Relaxed crystal structures

La3TaO7 (Cmcm), relaxed in r2SCANh:
{"group": "Cmcm", "cell": {"a": 11.177, "b": 7.576, "c": 7.767}, "sites": [["La", "4a", 0, 0, 0], ["La", "8g", 0.227, 0.2979, 0.25], ["Ta", "4b", 0, 0.5, 0], ["O", "4c", 0, 0.4375, 0.25], ["O", "8g", 0.1302, 0.0244, 0.25], ["O", "16h", 0.1241, 0.3153, 0.5328]]}

La12AuTa3O28 (P2/m), relaxed in r2SCANh:
{"group": "P2/m", "cell": {"a": 7.567, "b": 11.184, "c": 7.733, "beta": 89.72}, "sites": [["La", "1a", 0, 0, 0], ["La", "1c", 0, 0, 0.5], ["La", "1e", 0.5, 0.5, 0], ["La", "1h", 0.5, 0.5, 0.5], ["La", "4o", 0.3018, 0.2257, 0.2469], ["La", "4o", 0.7997, 0.2733, 0.2522], ["Au", "1d", 0.5, 0, 0], ["Ta", "1g", 0.5, 0, 0.5], ["Ta", "1b", 0, 0.5, 0], ["Ta", "1f", 0, 0.5, 0.5], ["O", "2m", 0.4261, 0, 0.2478], ["O", "2n", 0.9363, 0.5, 0.2503], ["O", "4o", 0.0258, 0.1308, 0.2502], ["O", "4o", 0.5255, 0.3699, 0.2502], ["O", "4o", 0.3161, 0.1234, 0.5325], ["O", "4o", 0.3137, 0.1248, 0.9614], ["O", "4o", 0.8156, 0.3756, 0.5341], ["O", "4o", 0.8157, 0.3755, 0.9671]]}

La12AgTa3O28 (P2/m), relaxed in r2SCANh:
{"group": "P2/m", "cell": {"a": 7.557, "b": 11.182, "c": 7.734, "beta": 89.64}, "sites": [["La", "1a", 0, 0, 0], ["La", "1c", 0, 0, 0.5], ["La", "1e", 0.5, 0.5, 0], ["La", "1h", 0.5, 0.5, 0.5], ["La", "4o", 0.3032, 0.2248, 0.2459], ["La", "4o", 0.8005, 0.2737, 0.2528], ["Ag", "1d", 0.5, 0, 0], ["Ta", "1g", 0.5, 0, 0.5], ["Ta", "1b", 0, 0.5, 0], ["Ta", "1f", 0, 0.5, 0.5], ["O", "2m", 0.4236, 0, 0.2487], ["O", "2n", 0.9361, 0.5, 0.2504], ["O", "4o", 0.0263, 0.1307, 0.2501], ["O", "4o", 0.5258, 0.37, 0.2502], ["O", "4o", 0.316, 0.1235, 0.5328], ["O", "4o", 0.314, 0.1251, 0.9601], ["O", "4o", 0.8155, 0.3755, 0.5344], ["O", "4o", 0.8156, 0.3754, 0.9672]]}

La11AgTa4O28 (P2/m), relaxed in r2SCANh:
{"group": "P2/m", "cell": {"a": 7.63, "b": 11.106, "c": 7.629, "beta": 90.36}, "sites": [["Ag", "1a", 0, 0, 0], ["La", "1c", 0, 0, 0.5], ["La", "1e", 0.5, 0.5, 0], ["La", "1h", 0.5, 0.5, 0.5], ["La", "4o", 0.3012, 0.2239, 0.2398], ["La", "4o", 0.8003, 0.2697, 0.2469], ["Ta", "1d", 0.5, 0, 0], ["Ta", "1g", 0.5, 0, 0.5], ["Ta", "1b", 0, 0.5, 0], ["Ta", "1f", 0, 0.5, 0.5], ["O", "2m", 0.4285, 0, 0.2506], ["O", "2n", 0.9298, 0.5, 0.2494], ["O", "4o", 0.0234, 0.1176, 0.2166], ["O", "4o", 0.5272, 0.3678, 0.25], ["O", "4o", 0.3112, 0.1227, 0.5315], ["O", "4o", 0.3333, 0.1316, 0.9533], ["O", "4o", 0.8201, 0.373, 0.5388], ["O", "4o", 0.8171, 0.3753, 0.9632]]}

PbLa8Ta3O21 (C2/m), relaxed in r2SCANh:
{"group": "C2/m", "cell": {"a": 17.169, "b": 11.136, "c": 10.897, "beta": 108.87}, "sites": [["Pb", "2a", 0, 0, 0], ["Pb", "2d", 0, 0.5, 0.5], ["La", "4i", 0.3314, 0, 0.6572], ["La", "4i", 0.1698, 0, 0.8343], ["Ta", "2b", 0, 0.5, 0], ["Ta", "2c", 0, 0, 0.5], ["Ta", "4i", 0.1698, 0, 0.3389], ["Ta", "4i", 0.3283, 0, 0.1565], ["La", "8j", 0.183, 0.2281, 0.1197], ["La", "8j", 0.5144, 0.2269, 0.7802], ["La", "8j", 0.8499, 0.2264, 0.4497], ["O", "4i", 0.2245, 0, 0.2047], ["O", "4i", 0.5658, 0, 0.8782], ["O", "4i", 0.8929, 0, 0.5336], ["O", "8j", 0.0771, 0.1234, 0.9456], ["O", "8j", 0.4251, 0.1353, 0.6032], ["O", "8j", 0.7588, 0.1299, 0.2659], ["O", "8j", 0.2705, 0.1199, 0.0149], ["O", "8j", 0.6324, 0.1347, 0.7259], ["O", "8j", 0.9518, 0.1249, 0.3658], ["O", "8j", 0.1016, 0.1319, 0.2442], ["O", "8j", 0.4284, 0.1248, 0.8897], ["O", "8j", 0.7548, 0.121, 0.544]]}

La9Ta2PoO21 (C2/m), relaxed in r2SCANh:
{"group": "C2/m", "cell": {"a": 17.408, "b": 11.2, "c": 10.993, "beta": 109.67}, "sites": [["La", "2a", 0, 0, 0], ["La", "2d", 0, 0.5, 0.5], ["La", "4i", 0.3362, 0, 0.673], ["La", "4i", 0.1762, 0, 0.8493], ["Po", "2b", 0, 0.5, 0], ["Po", "2c", 0, 0, 0.5], ["Ta", "4i", 0.1664, 0, 0.3304], ["Ta", "4i", 0.3336, 0, 0.1698], ["La", "8j", 0.1822, 0.2267, 0.1161], ["La", "8j", 0.5142, 0.2289, 0.7777], ["La", "8j", 0.8451, 0.23, 0.4457], ["O", "4i", 0.2277, 0, 0.2094], ["O", "4i", 0.5613, 0, 0.8555], ["O", "4i", 0.8915, 0, 0.535], ["O", "8j", 0.0914, 0.1318, 0.9335], ["O", "8j", 0.4253, 0.1311, 0.5956], ["O", "8j", 0.7586, 0.1299, 0.2641], ["O", "8j", 0.2813, 0.1212, 0.0314], ["O", "8j", 0.621, 0.1274, 0.7016], ["O", "8j", 0.9502, 0.1266, 0.3665], ["O", "8j", 0.0931, 0.1217, 0.2221], ["O", "8j", 0.4196, 0.1328, 0.8675], ["O", "8j", 0.7628, 0.1255, 0.5574]]}

La9Ta2PoO21 (P1), relaxed in r2SCANh:
{"group": "P1", "cell": {"a": 11.18, "b": 12.858, "c": 7.81, "alpha": 90.28, "beta": 90.07, "gamma": 115.78}, "sites": [["Po", "1a", 0.0007, 0.0047, 0.0006], ["Po", "1a", 0.3355, 0.6685, 0.5017], ["Ta", "1a", -0.0023, 0.001, 0.4995], ["Ta", "1a", 0.3321, 0.6648, 0.0022], ["Ta", "1a", 0.6688, 0.332, -0.0001], ["Ta", "1a", 0.6701, 0.3337, 0.5015], ["La", "1a", 0.4832, -0.0187, 0.0057], ["La", "1a", 0.5083, 0.0181, 0.506], ["La", "1a", 0.8362, 0.6551, 0.0073], ["La", "1a", 0.837, 0.6872, 0.5086], ["La", "1a", 0.1687, 0.3275, -0.0043], ["La", "1a", 0.1532, 0.3131, 0.4925], ["La", "1a", 0.1498, 0.8558, 0.254], ["La", "1a", 0.7002, 0.8663, 0.2492], ["La", "1a", 0.4992, 0.5273, 0.2427], ["La", "1a", 0.0355, 0.5263, 0.256], ["La", "1a", 0.8262, 0.2012, 0.2511], ["La", "1a", 0.3741, 0.1979, 0.2405], ["La", "1a", 0.8374, 0.1343, 0.7528], ["La", "1a", 0.3042, 0.1452, 0.7425], ["La", "1a", 0.5162, 0.4754, 0.747], ["La", "1a", 0.9608, 0.4635, 0.7577], ["La", "1a", 0.1638, 0.8006, 0.761], ["La", "1a", 0.6278, 0.8062, 0.7543], ["O", "1a", 0.9597, 0.9412, 0.2644], ["O", "1a", 0.0281, 0.0598, 0.7359], ["O", "1a", 0.041, 0.8343, 0.9811], ["O", "1a", 0.7993, 0.9005, 0.9605], ["O", "1a", 0.9469, 0.1401, 0.0356], ["O", "1a", 0.2167, 0.1604, 0.0173], ["O", "1a", 0.0543, 0.8756, 0.5424], ["O", "1a", 0.8083, 0.8812, 0.5423], ["O", "1a", 0.9354, 0.1236, 0.4603], ["O", "1a", 0.1813, 0.1172, 0.4531], ["O", "1a", 0.3172, 0.6181, 0.2481], ["O", "1a", 0.3521, 0.7173, 0.7552], ["O", "1a", 0.443, 0.5798, 0.5372], ["O", "1a", 0.161, 0.5277, 0.5354], ["O", "1a", 0.2364, 0.7637, 0.4628], ["O", "1a", 0.5098, 0.8107, 0.4676], ["O", "1a", 0.4008, 0.5503, 0.9618], ["O", "1a", 0.1482, 0.5506, 0.9698], ["O", "1a", 0.2742, 0.7906, 0.0406], ["O", "1a", 0.5156, 0.7914, 0.0339], ["O", "1a", 0.6482, 0.2935, 0.2456], ["O", "1a", 0.6897, 0.3759, 0.7462], ["O", "1a", 0.7152, 0.1973, 0.5321], ["O", "1a", 0.4834, 0.2117, 0.5267], ["O", "1a", 0.7594, 0.2358, 0.9606], ["O", "1a", 0.4932, 0.2076, 0.9613], ["O", "1a", 0.6157, 0.4582, 0.4654], ["O", "1a", 0.8597, 0.4255, 0.4648], ["O", "1a", 0.601, 0.4529, 0.0271], ["O", "1a", 0.8537, 0.4676, 0.0324], ["O", "1a", 0.9651, 0.6734, 0.2712], ["O", "1a", 0.7085, 0.6865, 0.2472], ["O", "1a", 0.3113, 0.3524, 0.261], ["O", "1a", 0.0462, 0.3494, 0.2422], ["O", "1a", 0.6375, 0.0201, 0.2421], ["O", "1a", 0.367, 0.0114, 0.2522], ["O", "1a", 0.0281, 0.3141, 0.7462], ["O", "1a", 0.2992, 0.3271, 0.7297], ["O", "1a", 0.7002, 0.6579, 0.7627], ["O", "1a", 0.954, 0.6415, 0.733], ["O", "1a", 0.3509, 0.9827, 0.7485], ["O", "1a", 0.6167, 0.9874, 0.7568]]}

La18ThTa4PoO42 (Cm), no spin, relaxed in r2SCANh:
{"group": "Cm", "cell": {"a": 23.239, "b": 11.208, "c": 7.822, "beta": 90.69}, "sites": [["La", "2a", 0, 0, 0], ["La", "2a", 0.0011, 0, 0.503], ["La", "2a", 0.3114, 0, 0.4813], ["La", "2a", 0.3298, 0, 0.9851], ["La", "2a", 0.6536, 0, 0.4861], ["La", "2a", 0.6744, 0, 0.9848], ["La", "4b", 0.0622, 0.2758, 0.7523], ["La", "4b", 0.0896, 0.2329, 0.2522], ["La", "4b", 0.2322, 0.23, 0.7347], ["La", "4b", 0.26, 0.2709, 0.2308], ["La", "4b", 0.3994, 0.2659, 0.7472], ["La", "4b", 0.4263, 0.2232, 0.2436], ["Th", "2a", 0.1625, 0, 0.9948], ["Ta", "2a", 0.158, 0, 0.4948], ["Ta", "2a", 0.4927, 0, 0.993], ["Ta", "2a", 0.4961, 0, 0.4924], ["Ta", "2a", 0.8305, 0, 0.9897], ["Po", "2a", 0.8288, 0, 0.4905], ["O", "2a", 0.1274, 0, 0.2629], ["O", "2a", 0.1943, 0, 0.7218], ["O", "2a", 0.4724, 0, 0.2521], ["O", "2a", 0.5152, 0, 0.753], ["O", "2a", 0.8039, 0, 0.2369], ["O", "2a", 0.8533, 0, 0.7452], ["O", "4b", 0.0007, 0.1322, 0.257], ["O", "4b", 0.0454, 0.3708, 0.0388], ["O", "4b", 0.062, 0.3824, 0.4675], ["O", "4b", 0.0894, 0.1349, 0.9711], ["O", "4b", 0.1002, 0.1246, 0.5439], ["O", "4b", 0.1544, 0.3677, 0.7459], ["O", "4b", 0.1689, 0.3677, 0.2361], ["O", "4b", 0.2194, 0.1254, 0.4417], ["O", "4b", 0.236, 0.1346, 0.0122], ["O", "4b", 0.2664, 0.3811, 0.9533], ["O", "4b", 0.2677, 0.375, 0.5242], ["O", "4b", 0.3216, 0.1324, 0.7266], ["O", "4b", 0.336, 0.1313, 0.2497], ["O", "4b", 0.3861, 0.3728, 0.0291], ["O", "4b", 0.389, 0.3731, 0.4602], ["O", "4b", 0.4273, 0.12, 0.9663], ["O", "4b", 0.4451, 0.1341, 0.5331], ["O", "4b", 0.4869, 0.369, 0.7488]]}

La12Ta3ReO28 (Pm), relaxed in r2SCANh:
{"group": "Pm", "cell": {"a": 7.644, "b": 11.149, "c": 7.734, "beta": 89.94}, "sites": [["Re", "1a", 0.4999, 0, 0.0016], ["Ta", "1a", 0.4999, 0, 0.5011], ["Ta", "1b", -0.0009, 0.5, 0], ["Ta", "1b", 0.0008, 0.5, 0.5], ["La", "1a", 0.0313, 0, -0.0087], ["La", "1a", -0.0265, 0, 0.4921], ["La", "1b", 0.4736, 0.5, 0.0054], ["La", "1b", 0.5266, 0.5, 0.5056], ["La", "2c", 0.3008, 0.2248, 0.2493], ["La", "2c", 0.6996, 0.2247, 0.7496], ["La", "2c", 0.7991, 0.2736, 0.25], ["La", "2c", 0.2015, 0.2735, 0.747], ["O", "1a", 0.4319, 0, 0.2542], ["O", "1a", 0.5708, 0, 0.7507], ["O", "1b", 0.9338, 0.5, 0.246], ["O", "1b", 0.066, 0.5, 0.7456], ["O", "2c", 0.0246, 0.1309, 0.2444], ["O", "2c", 0.9755, 0.1311, 0.7471], ["O", "2c", 0.5248, 0.3687, 0.2515], ["O", "2c", 0.4756, 0.3688, 0.7516], ["O", "2c", 0.3323, 0.1298, 0.5371], ["O", "2c", 0.6954, 0.1216, 0.4662], ["O", "2c", 0.3086, 0.119, 0.9641], ["O", "2c", 0.6607, 0.1274, 0.0392], ["O", "2c", 0.8058, 0.3787, 0.5314], ["O", "2c", 0.167, 0.3704, 0.4606], ["O", "2c", 0.8324, 0.3702, 0.9618], ["O", "2c", 0.194, 0.3784, 0.0309]]}
